Relaxed surfaces of CdGeP2 (I-42d)

Miller indices refer to the conventional cell with roughly a = 5.7 Å, c = 10.8 Å. A slab's termination, or an adsorbate's site, needn't be the most stable one. Unless it was free, the lattice is the bulk crystal's, which may come from another functional.

A (110) slab with O added as an adsorbate (Cd4Ge4OP8), relaxed in RPBE with the first 8 atoms held:
17
Lattice="6.9159 0 0 -1.9418 6.6377 0 0 0 20.8743" pbc="T T F"
P 2.778 5.931 5.611
P -0.052 2.348 6.073
Cd 2.303 3.526 6.404
Ge 6.616 0.04 6.571
Cd 1.713 6.598 7.963
Ge -0.886 3.245 8.103
P -0.759 5.648 8.062
P 3.755 2.537 8.31
P 0.3 2.512 10.06
Ge 2.573 3.244 10.244
P 2.67 5.645 10.295
Cd -1.757 6.558 10.434
Ge 3.166 0.032 11.822
Cd -0.871 3.625 12.062
P 3.602 2.419 12.336
P -0.683 6.017 12.833
O 2.702 2.819 13.492

A (110) slab with O added as an adsorbate (Cd4Ge4OP8), relaxed in RPBE with the first 8 atoms held:
17
Lattice="6.9159 0 0 -1.9418 6.6377 0 0 0 20.8743" pbc="T T F"
P 2.778 5.931 5.611
P -0.052 2.348 6.073
Cd 2.303 3.526 6.404
Ge 6.616 0.04 6.571
Cd 1.713 6.598 7.963
Ge -0.886 3.245 8.103
P -0.759 5.648 8.062
P 3.755 2.537 8.31
P 0.342 2.46 10.002
Ge 2.597 3.212 10.301
P 2.642 5.625 10.306
Cd -1.811 6.511 10.413
Ge 3.105 0.065 11.77
Cd -0.579 3.698 11.972
P 3.167 2.341 12.579
P -0.708 6.025 12.803
O 4.601 2.744 13.004
